Relaxed surfaces of Ca3P2O8 (R-3m)

Miller indices refer to the conventional cell with roughly a = 5.2 Å, c = 18.7 Å. A slab's termination, or an adsorbate's site, needn't be the most stable one. Unless it was free, the lattice is the bulk crystal's, which may come from another functional.

A (10-11) slab (18 Ca, 48 O and 12 P atoms), relaxed in r2SCAN with the first 28 atoms held:
78
Lattice="6.9116 0 0 -2.9323 9.7046 0 0 0 28.2579" pbc="T T F"
Ca 1.99 2.018 11.923
Ca 3.979 6.87 11.923
Ca 5.496 3.414 12.819
Ca 0.574 8.267 12.819
O 4.003 1.193 13.011
O -0.919 6.045 13.011
O -0.024 1.372 13.126
O 1.009 3.892 13.126
O 1.966 6.225 13.126
O 2.999 8.744 13.126
O 3.484 4.24 13.349
O -1.438 9.092 13.349
P 2.114 4.801 13.71
P -2.808 9.654 13.71
P 3.855 1.253 14.548
P -1.067 6.105 14.548
O 2.485 1.815 14.909
O 4.475 6.667 14.909
O 4.96 2.163 15.132
O -0.919 4.682 15.132
O 0.038 7.015 15.132
O 1.071 9.535 15.132
O 6.888 0.01 15.247
O 1.966 4.862 15.247
Ca 0.473 2.64 15.439
Ca 2.463 7.492 15.439
Ca 3.979 4.036 16.335
Ca -0.943 8.889 16.335
Ca -2.919 9.678 8.09
Ca 3.544 1.55 8.644
O 1.337 2.048 8.58
O 3.94 4.047 8.606
Ca -1.389 6.092 8.572
O 3.485 7.301 8.612
O -0.905 8.853 8.562
O 5.828 1.866 8.668
O -0.027 4.223 8.684
O 0.968 6.719 8.748
O 1.882 9.15 8.671
P 0.089 2.786 9.134
P 2.072 7.672 9.153
P 3.855 4.118 10.119
P -1.023 8.926 10.093
O -2.415 9.503 10.42
O 2.974 0.172 10.691
O 4.013 2.675 10.718
O 0.093 2.751 10.696
O 2.558 4.679 10.663
O 5.006 5.015 10.678
O -0.894 7.533 10.733
O 2.103 7.738 10.721
Ca 0.556 5.454 10.899
Ca 5.423 0.594 11.072
Ca 5.467 0.609 17.186
Ca 0.491 5.453 17.359
O 5.856 3.169 17.536
O 1.941 3.374 17.525
O 3.945 8.232 17.54
O 1.006 1.031 17.567
O 2.953 5.892 17.58
O -1.51 6.228 17.595
O 0.955 8.156 17.562
O 3.462 1.404 17.838
P 4.103 6.789 18.139
P 2.07 1.981 18.165
P 5.886 3.235 19.105
P 0.958 8.121 19.124
O 0.079 4.188 19.51
O 6.077 1.757 19.587
O 4.474 3.606 19.646
O 1.074 6.683 19.574
O 2.131 9.041 19.59
Ca -2.497 9.357 19.614
O 1.952 2.054 19.696
Ca 2.436 4.815 19.686
O 4.018 6.859 19.652
O -0.289 8.859 19.678
Ca 3.966 1.229 20.168
